Relaxed point defects in B4CO4 (I-4)

Each is one defect in a periodic cell, named by the atoms that it adds and removes. Nearby atoms may have rearranged, and its site needn't be the most stable one. Unless it was free, the lattice is the bulk crystal's, which may come from another functional.

N in place of one O atom (B44C11NO43, charge -1), loosely relaxed in r2SCAN:
99
Lattice="-8.5508 2.8503 1.8449 2.8503 8.5508 -1.8449 0 -5.7006 -7.3795" pbc="T T T"
B 1.726 2.28 -8.304
O -1.236 2.215 -7.526
O 1.192 3.459 -7.534
C 0.002 0 -7.378
O -2.21 -1.237 -7.236
O -3.479 1.233 -7.241
O -2.218 4.465 -7.236
B -3.431 -1.736 -6.455
B -1.109 -0.59 -6.452
B -4.577 0.584 -6.462
B 1.123 0.588 -6.462
B -2.262 1.736 -6.459
B 2.332 3.994 -6.471
B -1.119 5.116 -6.461
B -2.262 -3.983 -6.448
B -3.447 3.969 -6.443
O -4.069 -0.63 -5.685
O -7.305 0.644 -5.684
O -1.613 0.637 -5.68
O -4.086 5.037 -5.672
O 1.6 5.075 -5.662
C -2.849 -2.855 -5.536
C -2.845 2.846 -5.536
O -6.313 -1.612 -5.415
O -0.641 -1.601 -5.382
O -5.057 1.622 -5.398
O 0.636 1.618 -5.39
O -6.336 4.084 -5.393
O -0.638 4.084 -5.393
B -1.731 -2.276 -4.61
B -7.487 -2.182 -4.583
B -5.128 -1.113 -4.616
B 0.589 -1.115 -4.6
B -6.281 1.117 -4.611
B -0.58 1.119 -4.61
B -3.96 2.265 -4.614
B -1.733 3.438 -4.617
B -5.1 4.594 -4.621
B 0.593 4.593 -4.621
B -0.592 6.817 -4.61
O -4.469 -2.216 -3.836
O -6.931 2.219 -3.835
O -1.23 2.219 -3.834
O -4.464 3.473 -3.827
O 1.236 3.485 -3.833
C -5.686 0.01 -3.695
C -0.001 0.006 -3.686
C -5.694 5.694 -3.683
C -0.005 5.698 -3.691
N -7.936 -1.207 -3.574
O 2.211 6.933 -3.551
O -2.223 -1.228 -3.544
O -3.475 1.232 -3.547
O -2.216 4.462 -3.544
O -3.464 6.914 -3.522
B -6.858 -0.586 -2.836
B -1.119 -0.586 -2.769
B -4.583 0.58 -2.771
B -2.263 1.732 -2.766
B -3.439 3.958 -2.764
B -6.808 5.119 -2.774
B -1.116 5.114 -2.768
B -4.569 6.283 -2.78
B 1.111 6.287 -2.772
B -2.284 7.428 -2.764
O -4.084 -0.636 -1.986
O -1.619 0.634 -1.99
O -7.308 0.658 -1.978
O -4.08 5.055 -1.98
O 1.617 5.068 -1.992
O -1.615 6.328 -1.982
C -2.848 2.846 -1.844
C -2.853 8.554 -1.846
O -5.062 1.617 -1.703
O 0.637 1.622 -1.699
O -6.335 4.08 -1.696
O -0.631 4.08 -1.7
O -5.066 7.319 -1.702
O 0.627 7.309 -1.71
B -6.296 1.113 -0.931
B -0.58 1.114 -0.914
B -3.966 2.259 -0.924
B -7.436 3.438 -0.916
B -1.732 3.427 -0.922
B -5.113 4.583 -0.922
B 0.592 4.584 -0.919
B -6.282 6.816 -0.926
B -0.586 6.812 -0.924
B -3.97 7.972 -0.928
B -1.742 9.139 -0.926
B -5.117 10.291 -0.915
O -6.934 2.221 -0.139
O -1.239 2.211 -0.148
O -4.464 3.482 -0.143
O -4.472 9.181 -0.146
C -0.002 -0.003 -0.004
C -5.695 5.703 -0.004
O -3.493 1.234 0.139
B -6.8 5.11 0.928

N in place of one O atom (B44C11NO43, charge +1), loosely relaxed in r2SCAN:
99
Lattice="-8.5508 2.8503 1.8449 2.8503 8.5508 -1.8449 0 -5.7006 -7.3795" pbc="T T T"
B 1.719 2.264 -8.317
O -1.224 2.217 -7.517
O 1.158 3.486 -7.538
C 0.015 0.001 -7.375
O -2.209 4.464 -7.251
O -2.214 -1.22 -7.243
O -3.481 1.231 -7.246
B -2.301 -3.941 -6.486
B -3.449 -1.71 -6.463
B -1.105 -0.594 -6.464
B -4.585 0.593 -6.457
B 1.149 0.563 -6.47
B -2.26 1.731 -6.466
B -3.417 3.93 -6.495
B 2.086 4.038 -6.524
B -1.135 5.135 -6.472
B -4.588 6.241 -6.435
O -4.094 -0.62 -5.679
O -7.325 0.629 -5.677
O -1.611 0.628 -5.679
O -4.045 4.998 -5.749
O 1.546 5.084 -5.676
C -2.87 -2.828 -5.549
C -2.851 2.835 -5.545
O -6.353 -1.609 -5.382
O -0.632 -1.629 -5.389
O -5.077 1.618 -5.393
O 0.645 1.654 -5.389
O -6.326 4.103 -5.385
O -0.651 4.091 -5.396
N -5.053 7.049 -5.143
B -5.046 4.585 -4.698
B -1.768 -2.225 -4.622
B -5.135 -1.111 -4.605
B 0.583 -1.125 -4.598
B -6.292 1.111 -4.603
B -0.649 1.098 -4.606
B -3.973 2.259 -4.624
B -1.75 3.442 -4.623
B 0.541 4.614 -4.638
B -0.597 6.831 -4.612
B 1.519 2.221 -4.449
C -5.425 5.938 -3.984
O 1.271 3.486 -3.89
O -4.48 -2.209 -3.833
O -6.93 2.221 -3.824
O -1.242 2.219 -3.836
O -4.48 3.514 -3.849
C -5.72 -0.001 -3.678
C -0.013 0.004 -3.694
C -0.01 5.706 -3.691
O -2.23 -1.217 -3.556
O -3.497 1.248 -3.553
O -2.224 4.478 -3.553
O 2.208 6.937 -3.559
O -3.378 6.967 -3.495
B -1.131 -0.58 -2.767
B -4.593 0.596 -2.769
B -2.282 1.743 -2.761
B -3.44 3.98 -2.787
B -1.12 5.126 -2.765
B -4.505 6.344 -2.778
B 1.111 6.291 -2.778
B -6.798 -0.608 -2.707
B -2.208 7.47 -2.74
O -4.056 -0.607 -1.984
O -7.316 0.642 -1.958
O -1.627 0.642 -1.988
O -4.121 5.09 -2.028
O 1.621 5.065 -2.006
O -1.596 6.345 -1.97
C -2.86 2.87 -1.853
C 2.839 8.547 -1.845
C -2.828 8.573 -1.835
O -5.076 1.638 -1.711
O 0.63 1.615 -1.71
O -6.351 4.127 -1.747
O -0.632 4.088 -1.708
O -5.052 7.327 -1.721
O 0.635 7.313 -1.705
B -6.278 1.128 -0.918
B -0.599 1.117 -0.917
B -3.978 2.284 -0.938
B -7.47 3.418 -0.899
B -1.739 3.448 -0.931
B -5.1 4.622 -0.931
B 0.585 4.579 -0.922
B -6.242 6.846 -0.904
B -0.579 6.814 -0.913
B -3.947 7.975 -0.932
B -1.726 9.152 -0.921
B -5.128 10.283 -0.923
O -4.481 3.514 -0.167
O -4.469 9.171 -0.167
O -6.934 2.235 -0.144
O -1.241 2.225 -0.145
C -5.703 5.71 -0.003
O -3.493 1.258 0.125
B -6.819 5.11 0.929

N in place of one O atom (B44C11NO43, atomic moments summing to 0.7 μB), loosely relaxed in r2SCAN:
99
Lattice="-8.5508 2.8503 1.8449 2.8503 8.5508 -1.8449 0 -5.7006 -7.3795" pbc="T T T"
B 1.731 2.267 -8.304
O -1.23 2.211 -7.526
O 1.194 3.476 -7.53
C 0.005 -0.002 -7.379
O -2.208 -1.231 -7.235
O -3.482 1.23 -7.239
O -2.217 4.469 -7.237
B -2.282 -3.965 -6.464
B -3.435 -1.731 -6.459
B -1.107 -0.588 -6.455
B -4.583 0.586 -6.46
B 1.12 0.581 -6.457
B -2.262 1.734 -6.46
B -3.435 3.953 -6.463
B 2.225 4.003 -6.49
B -1.122 5.12 -6.457
O -4.079 -0.63 -5.681
O -7.317 0.634 -5.678
O -1.613 0.634 -5.68
O -4.079 5.036 -5.686
O 1.586 5.069 -5.671
C -2.857 -2.847 -5.536
C -2.848 2.845 -5.536
O -6.33 -1.617 -5.402
O -0.629 -1.628 -5.384
O -5.062 1.619 -5.392
O 0.639 1.627 -5.395
O -6.336 4.082 -5.391
O -0.642 4.086 -5.39
B -7.446 -2.271 -4.603
B -1.747 -2.257 -4.61
B -5.126 -1.112 -4.617
B 0.591 -1.112 -4.603
B -6.281 1.116 -4.612
B -0.585 1.118 -4.613
B -3.96 2.261 -4.613
B -1.737 3.434 -4.614
B -5.101 4.577 -4.625
B 0.574 4.592 -4.613
B -0.59 6.819 -4.613
O -4.475 -2.211 -3.834
O -6.928 2.216 -3.831
O -1.228 2.218 -3.833
O -4.468 3.481 -3.832
O 1.236 3.485 -3.845
C -5.699 0.006 -3.688
C 0.001 0.006 -3.691
C -5.67 5.71 -3.709
C -0.005 5.703 -3.69
O 2.212 6.931 -3.556
N -7.914 -1.299 -3.492
O -2.22 -1.225 -3.549
O -3.484 1.232 -3.546
O -2.215 4.47 -3.546
O -3.463 6.931 -3.53
B -6.81 -0.581 -2.754
B -1.117 -0.581 -2.77
B -4.585 0.588 -2.765
B -2.265 1.738 -2.769
B -3.431 3.964 -2.769
B -6.822 5.13 -2.777
B -1.115 5.119 -2.765
B -4.57 6.289 -2.767
B 1.114 6.284 -2.772
B -2.258 7.442 -2.763
O -4.076 -0.63 -1.987
O -1.618 0.639 -1.991
O -7.31 0.652 -1.972
O -4.079 5.065 -1.991
O 1.623 5.063 -1.994
O -1.616 6.337 -1.983
C -2.847 2.852 -1.844
C -2.844 8.556 -1.844
O -5.06 1.623 -1.701
O 0.638 1.621 -1.705
O -6.333 4.092 -1.712
O -0.634 4.081 -1.701
O -5.056 7.319 -1.706
O 0.638 7.315 -1.706
B -6.283 1.121 -0.922
B -0.582 1.113 -0.924
B -3.964 2.27 -0.924
B -7.436 3.438 -0.923
B -1.733 3.434 -0.921
B -5.115 4.591 -0.927
B 0.588 4.586 -0.925
B -6.28 6.817 -0.928
B -0.581 6.811 -0.924
B -3.96 7.971 -0.924
B -1.737 9.138 -0.919
B -5.12 10.286 -0.927
O -6.929 2.221 -0.141
O -1.229 2.212 -0.14
O -4.468 3.491 -0.148
O -4.472 9.182 -0.15
C -0.004 -0.005 -0.007
C -5.698 5.704 -0.004
O -3.492 1.234 0.139
B -6.808 5.112 0.922
